Relaxed point defects in CaNb2O4 (Pbcm)

Each is one defect in a periodic cell, named by the atoms that it adds and removes. Nearby atoms may have rearranged, and its site needn't be the most stable one. Unless it was free, the lattice is the bulk crystal's, which may come from another functional.

Ca in place of one Nb atom (Ca17Nb31O64, charge -2, atomic moments summing to 0.8 μB), loosely relaxed in r2SCAN:
112
Lattice="-10.1167 0 5.8442 10.1167 0 5.8442 0 11.8983 0" pbc="T T T"
O 0.042 4.314 0.026
O -2.498 1.652 1.459
Nb -0.802 2.928 1.459
O -2.458 4.261 1.459
Ca -0.955 6.036 1.458
Ca 0.819 8.797 1.462
Ca 0.967 11.82 1.458
O -5.021 1.624 2.944
O 0.039 1.621 2.942
O 5.097 1.621 2.947
Nb -3.319 2.977 2.919
Nb 1.737 2.965 2.918
O 0.042 4.314 2.892
O -5.094 7.564 2.945
Nb 3.34 8.93 2.925
O 5.052 7.558 2.951
Nb -1.757 8.927 2.952
O -0.094 10.302 2.977
O -0.125 7.522 3.056
O -7.52 1.687 4.375
O -2.466 1.693 4.378
O 2.597 1.687 4.385
Nb -5.864 3.015 4.381
Nb -0.803 3.015 4.379
Nb 4.253 3.015 4.382
O -7.555 4.295 4.385
O -2.495 4.299 4.382
O 2.562 4.296 4.377
Ca -4.097 5.921 4.378
Ca 0.949 5.939 4.37
Ca 6.019 5.921 4.383
O -2.613 7.635 4.403
O 2.476 7.637 4.398
O 7.503 7.634 4.359
Nb -4.252 8.972 4.388
Nb 0.808 8.97 4.398
Nb 5.863 8.972 4.374
O -2.582 10.265 4.406
O 2.504 10.257 4.401
O 7.534 10.266 4.356
Ca -6.024 11.835 4.394
Ca -0.965 11.836 4.399
Ca 4.094 11.835 4.368
O -5.019 1.621 5.814
O 0.041 1.629 5.819
O 5.096 1.624 5.817
Nb -8.38 2.965 5.843
Nb -3.32 2.972 5.841
Nb 1.738 2.978 5.84
Nb 6.797 2.977 5.843
O -5.064 7.558 5.809
O -0.039 7.56 5.841
O 5.023 7.564 5.817
Nb -6.772 8.93 5.839
Nb 3.323 8.927 5.843
Nb 8.361 8.927 5.809
O -5.017 4.317 5.864
O 0.037 4.325 5.866
O 5.095 4.328 5.869
Nb -1.737 8.926 5.851
O -5.066 10.297 5.863
O -0.045 10.297 5.893
O 5.024 10.288 5.872
Ca -4.102 0.027 7.303
Ca 0.963 0.031 7.302
Ca 6.022 0.029 7.303
O -7.563 1.64 7.303
O -2.494 1.647 7.302
O 2.563 1.654 7.302
Nb -5.866 2.924 7.303
Nb -0.806 2.934 7.303
Nb 4.254 2.934 7.303
O -7.517 4.249 7.303
O -2.465 4.259 7.303
O 2.596 4.263 7.303
Ca -5.975 5.999 7.303
Ca -0.957 6.005 7.303
Ca 4.092 6.011 7.303
O -7.477 7.576 7.3
O -2.561 7.586 7.302
O 2.496 7.596 7.304
O 7.538 7.599 7.303
Nb -4.241 8.882 7.303
Nb 0.805 8.884 7.302
Nb 5.866 8.882 7.303
O -7.532 10.242 7.301
O -2.59 10.223 7.303
O 2.467 10.217 7.305
O 7.514 10.211 7.303
O -5.018 4.317 8.742
O 0.037 4.325 8.74
O 5.095 4.328 8.738
O -5.066 10.297 8.743
O -0.045 10.297 8.713
O 5.024 10.289 8.735
O 0.041 1.629 8.786
Nb -3.319 2.972 8.764
Nb 1.738 2.978 8.765
O -0.039 7.56 8.765
Nb -1.738 8.926 8.755
Nb 3.322 8.927 8.765
O -2.466 1.693 10.226
Nb -0.804 3.015 10.227
O -2.496 4.299 10.224
Ca 0.949 5.939 10.235
O 2.474 7.638 10.211
Nb 0.804 8.971 10.207
O 2.503 10.257 10.209
Ca -0.966 11.837 10.207
O -0.124 7.524 11.547
O -0.094 10.3 11.627
O 0.039 1.621 11.663

Ca in place of one O atom (Ca17Nb32O63, charge +2), loosely relaxed in r2SCAN:
112
Lattice="-10.1167 0 5.8442 10.1167 0 5.8442 0 11.8983 0" pbc="T T T"
O -2.473 1.692 1.43
Nb -0.793 2.943 1.443
O -2.447 4.277 1.44
Ca -0.955 6.016 1.448
O 2.481 7.647 1.457
Nb 0.793 8.937 1.459
O 2.473 10.269 1.487
O -5.004 1.644 2.914
Nb -3.312 2.995 2.89
Nb 1.721 3.035 2.885
O 0.025 4.357 2.883
O -0.04 7.597 2.93
O 5.005 7.602 2.934
Nb -1.738 8.946 2.915
Nb 3.308 8.951 2.922
O -0.051 10.247 2.916
O 5.005 10.289 2.91
O 5.065 1.655 2.955
Ca 0.934 0.116 3.854
O -2.486 1.696 4.337
O 2.583 1.654 4.324
Nb -0.805 3.004 4.337
Ca -5.852 11.871 4.255
O -7.539 1.648 4.411
Nb -5.873 3.026 4.364
Nb 4.244 3.038 4.367
O -2.491 4.303 4.362
O 2.549 4.306 4.38
Ca -4.101 5.913 4.357
Ca 0.953 5.913 4.378
Ca 6.01 5.922 4.369
O -2.6 7.641 4.364
O 2.463 7.663 4.38
O 7.518 7.656 4.364
Nb -4.256 8.969 4.373
Nb 0.787 8.952 4.381
Nb 5.853 8.966 4.38
O -2.569 10.243 4.387
O 2.465 10.331 4.386
O 7.514 10.255 4.373
O -7.626 10.352 4.405
Ca 4.231 11.866 4.466
Ca -1.785 0.043 5.653
O 0.049 1.521 5.76
O -5.042 1.624 5.794
O 5.111 1.645 5.809
Nb -8.394 3.033 5.825
Nb -3.342 2.99 5.814
Nb 1.729 2.958 5.821
Nb 6.795 3.012 5.82
O -5.033 4.339 5.845
O 0.029 4.297 5.843
O -10.096 4.358 5.846
O -5.106 7.598 5.812
O -0.038 7.573 5.825
O 5.004 7.582 5.812
Nb -1.742 8.901 5.827
Nb 3.313 8.942 5.846
Nb 8.374 8.935 5.83
Nb -6.798 8.956 5.845
O -0.047 10.32 5.844
O 10.055 10.312 5.826
O 5.08 4.341 5.853
O -5.097 10.31 5.858
O 5.033 10.274 5.885
Ca -8.499 11.887 6.056
O -2.608 10.281 7.246
Ca 6.115 0.056 7.302
O -2.532 1.583 7.257
O -7.594 1.687 7.292
O 2.579 1.651 7.29
Nb -0.811 2.912 7.279
Nb 4.252 2.943 7.285
Nb -5.879 2.964 7.283
O -2.465 4.241 7.274
O 2.578 4.243 7.282
O -7.527 4.31 7.276
Ca -6.031 6.027 7.289
Ca -0.981 5.988 7.298
Ca 4.067 6 7.294
O -2.579 7.617 7.303
O 2.483 7.626 7.31
O 7.558 7.615 7.297
Nb -4.26 8.904 7.293
Nb 0.795 8.901 7.299
Nb 5.865 8.874 7.298
O 2.47 10.223 7.301
O 7.519 10.196 7.288
Ca 1.05 0.045 7.444
Ca -4.335 0.06 7.391
Nb -3.337 2.985 8.737
O -5.029 4.341 8.72
O 0.036 4.324 8.702
O 5.087 4.331 8.72
O -0.061 10.305 8.733
O 5.043 10.274 8.709
O 0.023 1.622 8.792
Nb 1.73 2.973 8.751
O -0.051 7.601 8.779
O 5.001 7.586 8.788
Nb -1.752 8.949 8.75
Nb 3.316 8.952 8.763
O -2.495 1.721 10.203
Nb -0.82 3.045 10.197
O -2.508 4.318 10.18
O 2.56 4.311 10.185
Ca 0.963 5.935 10.202
O 2.455 7.686 10.226
Nb 0.791 8.994 10.213
Ca -1.101 11.879 10.215
O 0.039 1.671 11.621
O -0.029 7.614 11.653

Ca in place of one O atom (Ca17Nb32O63, charge -2), loosely relaxed in r2SCAN:
112
Lattice="-10.1167 0 5.8442 10.1167 0 5.8442 0 11.8983 0" pbc="T T T"
O -0.041 7.482 0.048
O -2.48 1.651 1.439
Nb -0.791 2.961 1.426
Ca 0.972 0.026 1.47
Ca -1.142 6.031 1.52
Nb 0.756 8.944 1.523
O 2.475 10.183 1.518
O 0.059 4.372 2.846
O -5.031 1.62 2.932
O 0.052 1.655 2.91
Nb -3.326 2.97 2.895
Nb 1.759 2.997 2.886
Nb 3.289 8.78 2.922
O 5.029 10.289 2.904
O -5.11 7.569 2.955
O -0.109 7.554 2.976
O 5.115 7.552 3.036
Nb -1.763 8.962 2.953
O -0.076 10.359 2.976
O -2.454 1.697 4.343
O 2.592 1.684 4.343
Nb -0.796 3.031 4.337
O -2.493 4.308 4.348
Ca -4.095 5.935 4.307
Ca 4.056 11.795 4.339
O -7.522 1.693 4.366
Nb -5.868 3.018 4.364
Nb 4.259 2.999 4.364
O 2.579 4.297 4.363
Ca 0.987 5.937 4.369
O -2.601 7.646 4.398
O 7.526 7.643 4.427
Nb -4.256 8.992 4.391
Nb 0.788 8.969 4.393
Nb 5.859 8.986 4.415
O 2.457 10.233 4.418
O -2.577 10.286 4.418
O 7.554 10.27 4.402
Ca -6.052 11.816 4.41
Ca -0.961 11.855 4.414
Ca 6.044 5.927 4.484
O -7.669 7.54 4.484
O 2.437 7.608 4.492
O -10.051 1.646 5.805
O -5.017 1.627 5.798
O 0.042 1.624 5.781
O 5.09 1.605 5.799
Nb -8.354 2.994 5.828
Nb -3.31 2.962 5.807
Nb 1.739 2.968 5.807
Nb 6.794 2.957 5.822
O -4.978 4.324 5.829
O 0.034 4.322 5.84
O -10.038 4.394 5.84
O -5.033 7.576 5.78
O -0.067 7.563 5.827
O 5.089 4.313 5.859
O 5.009 7.572 5.856
Nb -6.768 8.938 5.876
Nb -1.756 8.935 5.867
Nb 3.292 8.921 5.878
Nb 8.372 8.945 5.881
O -5.042 10.337 5.886
O -0.056 10.292 5.906
O 4.99 10.299 5.889
O 10.061 10.352 5.858
Ca -8.25 6.357 6.679
Ca -1.016 6.004 7.221
Ca -4.1 0.019 7.308
Ca 0.956 0.014 7.312
Ca 5.999 0.042 7.299
O -2.491 1.633 7.269
O 2.55 1.638 7.277
O -7.528 1.661 7.282
Nb -5.834 2.941 7.291
Nb -0.808 2.914 7.27
Nb 4.242 2.921 7.282
O -2.477 4.25 7.277
O -7.434 4.334 7.292
O 2.582 4.256 7.28
O 7.623 4.259 7.274
Ca 4.066 6.005 7.301
O -2.599 7.589 7.322
O 7.49 7.627 7.339
Nb -4.279 8.907 7.319
Nb 0.783 8.877 7.332
Nb 5.83 8.909 7.327
O -2.587 10.219 7.338
O 2.441 10.199 7.343
O 7.494 10.243 7.321
Ca -5.418 6.01 7.352
O 2.458 7.567 7.351
Nb 1.737 2.965 8.745
O 0.004 4.303 8.659
O 5.087 4.324 8.711
O -5.014 1.611 8.776
O 0.038 1.618 8.775
Nb -3.302 2.949 8.752
O -4.961 4.303 8.769
O -0.088 7.556 8.789
Nb -1.752 8.929 8.796
Nb 3.291 8.905 8.807
O -0.044 10.275 8.766
O 4.985 10.295 8.752
Ca 0.876 5.898 9.923
O -2.445 1.68 10.214
Nb -0.793 3.022 10.217
O -2.489 4.293 10.209
O 2.555 4.331 10.2
O 2.434 10.279 10.213
Ca -0.94 11.839 10.224
Nb 0.812 8.959 10.307

Ca in place of one O atom (Ca17Nb32O63, charge +1, atomic moments summing to 0.9 μB), loosely relaxed in r2SCAN:
112
Lattice="-10.1167 0 5.8442 10.1167 0 5.8442 0 11.8983 0" pbc="T T T"
O -2.472 1.671 1.435
Nb -0.76 2.895 1.465
O -2.441 4.264 1.453
Ca -0.957 5.985 1.454
O 2.483 7.645 1.457
Nb 0.791 8.931 1.457
O 2.472 10.26 1.485
Nb 1.735 3.015 2.843
O -5.006 1.639 2.912
Nb -3.306 2.994 2.899
O 0.031 4.336 2.883
O -0.042 7.593 2.929
O 5.006 7.604 2.936
Nb -1.741 8.943 2.914
Nb 3.306 8.952 2.923
O -0.051 10.242 2.913
O 5.004 10.291 2.909
O 5.071 1.656 2.956
Ca 0.891 0.174 3.827
O 2.589 1.641 4.312
Ca -5.857 11.882 4.258
O -7.532 1.644 4.399
O -2.522 1.694 4.36
Nb -5.87 3.03 4.359
Nb -0.834 3.009 4.356
Nb 4.243 3.04 4.365
O -2.52 4.322 4.369
O 2.552 4.307 4.393
Ca -4.113 5.91 4.351
Ca 0.955 5.89 4.374
Ca 6.012 5.914 4.375
O -2.605 7.642 4.364
O 2.459 7.664 4.381
O 7.515 7.656 4.362
Nb -4.259 8.971 4.372
Nb 0.785 8.955 4.379
Nb 5.852 8.969 4.38
O -2.57 10.243 4.386
O 2.457 10.332 4.381
O 7.517 10.255 4.374
O -7.629 10.35 4.407
Ca 4.214 11.873 4.461
Ca -1.785 0.061 5.647
O 0.039 1.513 5.788
O -5.036 1.625 5.793
O 5.112 1.64 5.807
Nb -8.38 3.033 5.817
Nb -3.345 3.002 5.823
Nb 1.716 2.959 5.803
Nb 6.806 3.006 5.829
O -5.033 4.357 5.844
O -5.107 7.602 5.812
O -0.039 7.576 5.822
O 5.002 7.583 5.811
Nb -1.743 8.903 5.826
Nb 3.31 8.945 5.844
Nb 8.371 8.931 5.832
Nb -6.8 8.955 5.843
O -0.054 10.314 5.844
O 10.053 10.305 5.827
O 0.043 4.315 5.868
O 5.086 4.343 5.857
O -10.091 4.356 5.853
O -5.099 10.312 5.858
O 5.03 10.275 5.881
Ca -8.504 0.002 6.08
O -2.608 10.282 7.247
Ca 6.109 0.064 7.3
O -2.534 1.584 7.27
O -7.539 1.677 7.252
O 2.578 1.65 7.281
Nb -0.811 2.92 7.288
Nb 4.253 2.941 7.279
Nb -5.868 2.973 7.278
O 2.579 4.244 7.276
O -7.51 4.321 7.258
O -2.467 4.251 7.289
Ca -6.023 6.023 7.292
Ca -0.974 5.981 7.294
Ca 4.063 5.992 7.291
O -2.578 7.618 7.302
O 2.483 7.628 7.308
O 7.556 7.611 7.296
Nb -4.261 8.907 7.292
Nb 0.794 8.903 7.298
Nb 5.862 8.876 7.296
O 2.467 10.226 7.301
O 7.516 10.196 7.287
Ca -4.334 0.072 7.39
Ca 1.044 0.056 7.434
Nb -3.332 2.988 8.748
Nb 1.733 2.975 8.745
O 0.038 4.332 8.712
O 5.087 4.336 8.713
O -5.023 4.351 8.726
Nb -1.752 8.95 8.75
O -0.061 10.304 8.733
O 5.039 10.276 8.71
O 0.026 1.62 8.794
O -0.051 7.601 8.778
O 4.997 7.589 8.785
Nb 3.313 8.954 8.762
O -2.491 1.716 10.209
Nb -0.814 3.043 10.207
O -2.503 4.322 10.194
O 2.568 4.324 10.174
Ca 0.96 5.923 10.211
O 2.454 7.684 10.223
Nb 0.789 8.992 10.214
Ca -1.091 11.886 10.216
O 0.052 1.652 11.6
O -0.033 7.609 11.654

Ca in place of one O atom (Ca17Nb32O63, charge -1, atomic moments summing to 0.7 μB), loosely relaxed in r2SCAN:
112
Lattice="-10.1167 0 5.8442 10.1167 0 5.8442 0 11.8983 0" pbc="T T T"
O -0.039 7.492 0.055
O -2.478 1.655 1.437
Nb -0.79 2.961 1.429
Ca 0.973 0.024 1.469
Ca -1.142 6.032 1.532
Nb 0.766 8.932 1.544
O 2.476 10.182 1.519
O -5.024 1.623 2.931
O 0.053 1.66 2.911
Nb -3.32 2.97 2.893
Nb 1.755 2.999 2.894
O 0.056 4.367 2.852
Nb 3.281 8.778 2.915
O 5.019 10.285 2.906
O -5.11 7.573 2.954
O -0.116 7.56 2.995
O 5.104 7.557 3.029
Nb -1.766 8.962 2.958
O -0.074 10.347 2.972
O -2.452 1.7 4.343
O 2.593 1.693 4.346
Nb -0.795 3.032 4.344
O -2.492 4.307 4.348
Ca -4.092 5.937 4.3
Ca 4.054 11.799 4.345
O -7.52 1.7 4.362
Nb -5.862 3.02 4.355
Nb 4.259 3.003 4.369
O 2.575 4.293 4.371
Ca 0.979 5.939 4.38
O -2.603 7.649 4.401
O 7.521 7.644 4.428
Nb -4.252 8.994 4.392
Nb 0.781 8.971 4.405
Nb 5.853 8.985 4.413
O 2.46 10.231 4.414
O -2.578 10.287 4.42
O 7.55 10.266 4.406
Ca -6.053 11.818 4.406
Ca -0.961 11.856 4.412
Ca 6.045 5.927 4.485
O -7.669 7.541 4.484
O 2.435 7.61 4.481
O -5.02 1.632 5.795
O 0.045 1.627 5.784
O 5.094 1.611 5.798
Nb -8.363 2.994 5.816
Nb -3.313 2.964 5.807
Nb 1.74 2.969 5.815
Nb 6.799 2.958 5.82
O -4.984 4.322 5.825
O 0.036 4.32 5.844
O -10.039 4.391 5.835
O -5.025 7.581 5.782
O -0.068 7.565 5.835
O 5.095 4.308 5.861
O 5.011 7.575 5.853
Nb -6.757 8.938 5.881
Nb -1.756 8.938 5.871
Nb 3.296 8.92 5.874
Nb 8.369 8.942 5.882
O -5.048 10.331 5.885
O -0.057 10.292 5.912
O 4.99 10.297 5.89
O 10.065 10.33 5.861
Ca -8.239 6.359 6.648
Ca -1.021 6.004 7.22
Ca -4.101 0.022 7.309
Ca 0.958 0.014 7.311
Ca 6.005 0.041 7.299
O -2.493 1.638 7.269
O 2.56 1.64 7.278
O -7.541 1.676 7.279
Nb -5.841 2.941 7.284
Nb -0.81 2.915 7.266
Nb 4.251 2.921 7.283
O -7.451 4.322 7.281
O -2.479 4.251 7.277
O 2.589 4.251 7.282
O 7.629 4.256 7.272
Ca -5.41 6.012 7.347
Ca 4.07 6.007 7.299
O -2.6 7.589 7.327
O 2.46 7.569 7.349
O 7.49 7.628 7.339
Nb -4.27 8.911 7.319
Nb 0.785 8.875 7.332
Nb 5.831 8.908 7.327
O -2.586 10.222 7.342
O 2.439 10.197 7.344
O 7.495 10.238 7.322
Nb -3.307 2.952 8.75
Nb 1.738 2.963 8.736
O 0.008 4.297 8.658
O 5.094 4.321 8.708
O -5.02 1.622 8.773
O 0.038 1.621 8.771
O -4.97 4.301 8.765
O -0.087 7.562 8.793
Nb -1.756 8.927 8.8
Nb 3.292 8.905 8.806
O -0.043 10.264 8.771
O 4.984 10.292 8.752
Ca 0.877 5.894 9.907
O -2.445 1.684 10.211
Nb -0.796 3.021 10.207
O -2.489 4.29 10.206
O 2.555 4.325 10.193
O 2.438 10.266 10.221
Ca -0.944 11.835 10.228
Nb 0.814 8.955 10.305
O 0.06 1.652 11.648

Nb in place of one Ca atom (Ca15Nb33O64, charge +3), loosely relaxed in r2SCAN:
112
Lattice="-10.1167 0 5.8442 10.1167 0 5.8442 0 11.8983 0" pbc="T T T"
O 0.059 1.444 0.046
O 0.047 4.271 0.036
O -0.002 10.452 0.081
Nb 0.88 0.005 1.46
O 2.441 1.427 1.453
O -2.515 1.643 1.458
Nb -0.814 2.884 1.459
O -2.446 4.242 1.459
Ca -0.958 5.989 1.461
O -2.529 7.63 1.463
O 2.482 7.698 1.463
Nb 0.804 8.969 1.463
O 2.39 10.429 1.471
O 0.002 10.452 2.85
O 0.062 1.435 2.855
O -5.021 1.637 2.946
Nb 1.728 2.896 2.922
Nb -3.324 2.973 2.92
O -5.022 4.323 2.903
O 0.048 4.268 2.883
O 4.992 7.6 2.94
O -0.03 7.652 2.93
Nb -1.749 8.965 2.93
Nb 3.325 8.988 2.926
O 5.096 1.613 2.951
O -5.096 7.579 2.957
O 2.446 7.676 4.349
O -7.52 1.673 4.357
O -2.473 1.693 4.385
O 2.598 1.673 4.405
Nb -5.871 3.012 4.381
Nb -0.81 2.989 4.381
Nb 4.246 3.011 4.383
O -7.577 4.266 4.409
O -2.485 4.283 4.38
O 2.538 4.262 4.352
Ca -4.092 5.902 4.404
Ca 0.963 5.908 4.368
Ca 6.025 5.903 4.362
O -2.589 7.662 4.372
O 7.528 7.662 4.399
Nb -4.257 8.968 4.387
Nb 0.808 9.013 4.392
Nb 5.86 8.968 4.382
O -2.581 10.246 4.391
O 7.535 10.246 4.38
O 2.5 10.27 4.409
Ca -6 11.864 4.361
Ca 4.117 11.862 4.406
Ca -1.014 11.853 4.48
O -5.02 1.614 5.813
O 0.034 1.618 5.819
O 5.096 1.637 5.817
Nb -8.389 2.899 5.839
Nb -3.329 2.971 5.843
Nb 1.738 2.968 5.844
Nb 6.791 2.974 5.843
O -5.125 7.6 5.829
O -0.037 7.591 5.802
O 5.021 7.578 5.812
O 10.086 7.653 5.84
Nb 3.317 8.92 5.843
Nb -6.792 8.988 5.844
Nb 8.368 8.967 5.842
O -5.05 4.299 5.885
O 0.034 4.308 5.851
O 5.094 4.322 5.86
Nb -1.74 8.924 5.85
O -5.086 10.282 5.868
O -0.038 10.271 5.89
O 5.017 10.256 5.878
Ca -4.086 0.039 7.306
Ca 0.998 0.042 7.306
Ca 6.001 0.047 7.305
O -2.496 1.651 7.304
O 2.568 1.663 7.304
Nb -5.878 2.873 7.303
Nb -0.808 2.927 7.303
Nb 4.252 2.939 7.304
O -7.547 4.171 7.304
O -2.469 4.249 7.303
O 2.587 4.253 7.303
Ca -6.087 5.982 7.307
Ca -0.962 5.986 7.306
Ca 4.097 5.988 7.306
O -2.566 7.601 7.308
O 2.489 7.599 7.307
Nb -4.254 8.884 7.307
Nb 0.803 8.873 7.308
Nb 5.868 8.875 7.307
O -2.593 10.201 7.307
O 2.467 10.189 7.307
O 7.508 10.219 7.308
O -5.05 4.299 8.723
O -5.085 10.282 8.747
O -0.038 10.271 8.725
O 5.017 10.255 8.736
O 0.034 1.619 8.787
Nb -3.33 2.971 8.765
Nb 1.737 2.969 8.762
O 0.034 4.309 8.757
O -0.037 7.591 8.812
Nb -1.74 8.924 8.765
Nb 3.316 8.92 8.772
Ca -1.015 11.856 10.133
O -2.474 1.693 10.222
Nb -0.809 2.99 10.227
O -2.486 4.285 10.228
Ca 0.962 5.909 10.241
Nb 0.809 9.014 10.222
O 2.5 10.271 10.206
O 2.445 7.677 10.265

Nb in place of one Ca atom (Ca15Nb33O64, charge -1, atomic moments summing to 1.7 μB), loosely relaxed in r2SCAN:
112
Lattice="-10.1167 0 5.8442 10.1167 0 5.8442 0 11.8983 0" pbc="T T T"
O 0.03 4.337 0.029
O -0.022 10.29 0.046
O 2.505 1.618 1.461
O -2.506 1.656 1.462
Nb -0.818 2.945 1.462
O -2.477 4.271 1.462
Ca -0.962 5.994 1.46
O 2.493 7.59 1.458
Nb 0.809 8.865 1.457
O 2.45 10.246 1.459
Nb 0.938 11.889 1.458
O -5.032 1.623 2.948
O 0.042 1.629 2.922
O 5.086 1.614 2.948
Nb -3.328 2.978 2.923
Nb 1.729 2.978 2.924
O 0.031 4.337 2.896
O -0.034 7.561 2.941
O 5.018 7.57 2.945
Nb -1.74 8.921 2.918
Nb 3.311 8.926 2.92
O -0.023 10.292 2.875
O -5.095 7.568 2.95
Ca -0.925 11.859 4.311
O -7.533 1.696 4.377
O -2.465 1.689 4.38
O 2.584 1.697 4.39
Nb -5.873 3.019 4.384
Nb -0.814 3.025 4.383
Nb 4.245 3.02 4.385
O -7.56 4.307 4.39
O -2.506 4.305 4.387
O 2.558 4.308 4.378
Ca -4.103 5.909 4.388
Ca 0.956 5.907 4.38
Ca 6.014 5.91 4.379
O -2.595 7.637 4.385
O 2.465 7.626 4.38
O 7.52 7.637 4.383
Nb -4.251 8.972 4.384
Nb 0.807 8.962 4.377
Nb 5.863 8.973 4.383
O 2.49 10.245 4.385
O -2.557 10.255 4.377
O 7.558 10.255 4.393
Ca -6.055 11.856 4.402
Ca 4.061 11.856 4.366
O -10.077 1.627 5.844
O -5.031 1.614 5.818
O 0.029 1.622 5.811
O 5.085 1.623 5.818
Nb -8.39 2.977 5.844
Nb -3.327 2.97 5.844
Nb 1.729 2.981 5.844
Nb 6.788 2.979 5.845
O -5.095 7.57 5.82
O -0.043 7.565 5.815
O 5.021 7.568 5.816
Nb -6.798 8.925 5.842
Nb -1.737 8.931 5.841
Nb 3.312 8.918 5.841
Nb 8.378 8.922 5.848
O -5.031 4.321 5.876
O 0.024 4.335 5.872
O 5.086 4.333 5.87
O -5.097 10.279 5.871
O -0.034 10.282 5.864
O 5.015 10.278 5.872
Ca -4.093 0.038 7.305
Ca 0.941 0.041 7.305
Ca 6.018 0.042 7.305
O -2.505 1.646 7.304
O 2.548 1.652 7.305
Nb -5.876 2.916 7.306
Nb -0.814 2.93 7.307
Nb 4.242 2.933 7.306
O -7.528 4.253 7.305
O -2.477 4.261 7.305
O 2.586 4.268 7.306
Ca -6.032 5.986 7.305
Ca -0.969 5.993 7.306
Ca 4.096 5.993 7.306
O -2.562 7.601 7.305
O 2.494 7.587 7.305
O 7.549 7.59 7.304
Nb -4.254 8.881 7.306
Nb 0.802 8.878 7.304
Nb 5.863 8.879 7.305
O -2.596 10.211 7.306
O 2.46 10.211 7.305
O 7.522 10.208 7.306
O -5.031 4.323 8.737
O 0.025 4.336 8.741
O 5.086 4.332 8.743
O -5.099 10.279 8.74
O -0.035 10.281 8.748
O 5.016 10.276 8.741
O 0.029 1.62 8.798
Nb -3.324 2.97 8.769
Nb 1.729 2.981 8.769
O -0.044 7.565 8.794
Nb -1.739 8.93 8.771
Nb 3.312 8.919 8.765
O -2.467 1.688 10.232
Nb -0.814 3.024 10.231
O -2.506 4.307 10.226
Ca 0.957 5.907 10.23
O 2.467 7.627 10.23
Nb 0.809 8.961 10.23
O 2.492 10.243 10.224
Ca -0.926 11.859 10.297
O -0.035 7.561 11.663

Nb in place of one Ca atom (Ca15Nb33O64, charge -3), loosely relaxed in r2SCAN:
112
Lattice="-10.1167 0 5.8442 10.1167 0 5.8442 0 11.8983 0" pbc="T T T"
O 0.031 4.334 0.03
O -0.042 10.326 0.037
O 2.513 1.559 1.457
O -2.514 1.658 1.458
Nb -0.811 2.933 1.463
O -2.47 4.281 1.458
Ca -0.951 6.001 1.461
O 2.483 7.608 1.462
Nb 0.816 8.949 1.463
O 2.506 10.325 1.457
Nb 0.937 11.85 1.473
O -5.031 1.617 2.943
O 0.038 1.601 2.919
O 5.087 1.601 2.946
Nb -3.326 2.985 2.923
Nb 1.735 2.954 2.926
O 0.033 4.337 2.895
O -5.1 7.556 2.946
O -0.02 7.571 2.932
O 5.018 7.558 2.943
Nb -1.749 8.911 2.909
Nb 3.312 8.936 2.926
O -0.056 10.325 2.892
Ca -0.92 11.859 4.313
O -7.532 1.685 4.363
O -2.465 1.686 4.383
O 2.583 1.682 4.405
Nb -5.871 3.02 4.378
Nb -0.809 3.018 4.381
Nb 4.24 3.019 4.39
O -7.563 4.316 4.387
O -2.503 4.314 4.389
O 2.55 4.317 4.382
Ca -4.11 5.909 4.386
Ca 0.955 5.912 4.377
Ca 6.011 5.91 4.381
O -2.596 7.622 4.391
O 2.469 7.62 4.385
O 7.525 7.623 4.376
Nb -4.255 8.967 4.377
Nb 0.814 8.968 4.375
Nb 5.867 8.967 4.387
O -2.564 10.259 4.376
O 2.491 10.257 4.4
O 7.558 10.26 4.395
Ca -6.051 11.853 4.397
Ca 4.068 11.854 4.37
O -5.028 1.602 5.816
O 0.027 1.618 5.817
O 5.082 1.616 5.821
Nb -8.384 2.956 5.842
Nb -3.33 2.973 5.845
Nb 1.727 2.983 5.849
Nb 6.785 2.983 5.843
O -5.099 7.555 5.819
O -0.042 7.561 5.813
O 5.018 7.557 5.813
O 10.099 7.569 5.835
Nb -6.807 8.932 5.835
Nb -1.738 8.927 5.834
Nb 3.317 8.917 5.841
O -10.081 1.605 5.851
O -5.04 4.331 5.877
O 0.023 4.344 5.874
O 5.083 4.347 5.873
Nb 8.373 8.912 5.86
O -5.088 10.29 5.864
O -0.034 10.289 5.87
O 5.016 10.282 5.873
Ca -4.093 0.034 7.305
Ca 0.95 0.038 7.307
Ca 6.019 0.04 7.304
O -2.505 1.644 7.305
O 2.552 1.646 7.307
Nb -5.891 2.9 7.305
Nb -0.817 2.934 7.306
Nb 4.241 2.938 7.307
O -7.537 4.248 7.304
O -2.479 4.268 7.307
O 2.583 4.278 7.307
Ca -6.046 5.99 7.307
Ca -0.966 5.997 7.306
Ca 4.093 5.995 7.302
O -2.559 7.595 7.305
O 2.49 7.581 7.299
O 7.533 7.561 7.305
Nb -4.26 8.876 7.303
Nb 0.804 8.88 7.303
Nb 5.859 8.873 7.303
O -2.596 10.208 7.306
O 2.465 10.211 7.302
O 7.514 10.211 7.306
O -5.042 4.331 8.738
O 0.023 4.34 8.744
O 5.085 4.348 8.739
O -5.084 10.291 8.748
O -0.032 10.289 8.744
O 5.013 10.281 8.735
O 0.027 1.619 8.794
Nb -3.332 2.971 8.765
Nb 1.73 2.982 8.764
O -0.039 7.559 8.793
Nb -1.736 8.927 8.777
Nb 3.314 8.915 8.759
O -2.47 1.684 10.229
Nb -0.814 3.016 10.233
O -2.505 4.31 10.221
Ca 0.956 5.91 10.234
O 2.472 7.615 10.221
Nb 0.817 8.965 10.234
O 2.495 10.252 10.203
Ca -0.915 11.859 10.309
